Relaxed structures: Bi3InTe6

In Bi3InTe6, every Bi atom was replaced by Sc, Y, Sb or La. Each began in the structure of Bi3InTe6, and the atoms and the lattice relaxed within its symmetry.

Bi3InTe6 (R3m), relaxed in rev-vdW-DF2 (VASP):
{"group": "R3m", "cell": {"a": 4.393, "c": 60.613}, "sites": [["Bi", "3a", 0, 0, 0.4969], ["Bi", "3a", 0, 0, 0.8982], ["Bi", "3a", 0, 0, 0.9999], ["In", "3a", 0, 0, 0.3988], ["Te", "3a", 0, 0, 0.0899], ["Te", "3a", 0, 0, 0.1979], ["Te", "3a", 0, 0, 0.3043], ["Te", "3a", 0, 0, 0.5939], ["Te", "3a", 0, 0, 0.7005], ["Te", "3a", 0, 0, 0.8015]]}

Sc3InTe6 (R3m), relaxed in rev-vdW-DF2 (VASP):
{"group": "R3m", "cell": {"a": 4.15, "c": 60.738}, "sites": [["In", "3a", 0, 0, 0.6023], ["Sc", "3a", 0, 0, 0.0011], ["Sc", "3a", 0, 0, 0.104], ["Sc", "3a", 0, 0, 0.4992], ["Te", "3a", 0, 0, 0.1913], ["Te", "3a", 0, 0, 0.3034], ["Te", "3a", 0, 0, 0.4122], ["Te", "3a", 0, 0, 0.6929], ["Te", "3a", 0, 0, 0.8018], ["Te", "3a", 0, 0, 0.9101]]}

Y3InTe6 (R3m), relaxed in rev-vdW-DF2 (VASP):
{"group": "R3m", "cell": {"a": 4.322, "c": 62.122}, "sites": [["In", "3a", 0, 0, 0.3986], ["Te", "3a", 0, 0, 0.0889], ["Te", "3a", 0, 0, 0.1974], ["Te", "3a", 0, 0, 0.3073], ["Te", "3a", 0, 0, 0.589], ["Te", "3a", 0, 0, 0.699], ["Te", "3a", 0, 0, 0.806], ["Y", "3a", 0, 0, 0.0001], ["Y", "3a", 0, 0, 0.4989], ["Y", "3a", 0, 0, 0.8965]]}

Sb3InTe6 (R3m), relaxed in r2SCAN+D3(BJ) (VASP):
{"group": "R3m", "cell": {"a": 4.279, "c": 61.119}, "sites": [["In", "3a", 0, 0, 0.3972], ["Sb", "3a", 0, 0, 0.0001], ["Sb", "3a", 0, 0, 0.4992], ["Sb", "3a", 0, 0, 0.8971], ["Te", "3a", 0, 0, 0.0882], ["Te", "3a", 0, 0, 0.1985], ["Te", "3a", 0, 0, 0.3058], ["Te", "3a", 0, 0, 0.5918], ["Te", "3a", 0, 0, 0.699], ["Te", "3a", 0, 0, 0.8049]]}

Sb3InTe6 (R3m), relaxed in rev-vdW-DF2 (VASP):
{"group": "R3m", "cell": {"a": 4.316, "c": 59.952}, "sites": [["In", "3a", 0, 0, 0.6019], ["Sb", "3a", 0, 0, 0.0005], ["Sb", "3a", 0, 0, 0.1022], ["Sb", "3a", 0, 0, 0.5018], ["Te", "3a", 0, 0, 0.197], ["Te", "3a", 0, 0, 0.3008], ["Te", "3a", 0, 0, 0.4066], ["Te", "3a", 0, 0, 0.6958], ["Te", "3a", 0, 0, 0.8016], ["Te", "3a", 0, 0, 0.9099]]}

La3InTe6 (R3m), unstable to distortion according to a learned potential, relaxed in rev-vdW-DF2 (VASP):
{"group": "R3m", "cell": {"a": 4.537, "c": 62.501}, "sites": [["In", "3a", 0, 0, 0.3996], ["La", "3a", 0, 0, 0.0013], ["La", "3a", 0, 0, 0.497], ["La", "3a", 0, 0, 0.897], ["Te", "3a", 0, 0, 0.0882], ["Te", "3a", 0, 0, 0.1966], ["Te", "3a", 0, 0, 0.3078], ["Te", "3a", 0, 0, 0.5898], ["Te", "3a", 0, 0, 0.7011], ["Te", "3a", 0, 0, 0.8034]]}

Y3InTe6 (R3m), held on the lattice of Bi3InTe6, relaxed in r2SCAN+D3(BJ) (VASP):
{"group": "R3m", "cell": {"a": 4.357, "c": 61.991}, "sites": [["In", "3a", 0, 0, 0.3985], ["Te", "3a", 0, 0, 0.0879], ["Te", "3a", 0, 0, 0.1974], ["Te", "3a", 0, 0, 0.3082], ["Te", "3a", 0, 0, 0.5884], ["Te", "3a", 0, 0, 0.6993], ["Te", "3a", 0, 0, 0.8065], ["Y", "3a", 0, 0, 0.0003], ["Y", "3a", 0, 0, 0.4988], ["Y", "3a", 0, 0, 0.8965]]}

Y3InTe6 (R3m), held on the lattice of Bi3InTe6, relaxed in rev-vdW-DF2 (VASP):
{"group": "R3m", "cell": {"a": 4.393, "c": 60.617}, "sites": [["In", "3a", 0, 0, 0.3991], ["Te", "3a", 0, 0, 0.0893], ["Te", "3a", 0, 0, 0.1973], ["Te", "3a", 0, 0, 0.3073], ["Te", "3a", 0, 0, 0.5889], ["Te", "3a", 0, 0, 0.6989], ["Te", "3a", 0, 0, 0.8058], ["Y", "3a", 0, 0, 0.4987], ["Y", "3a", 0, 0, 0.8966], ["Y", "3a", 0, 0, 0.9999]]}
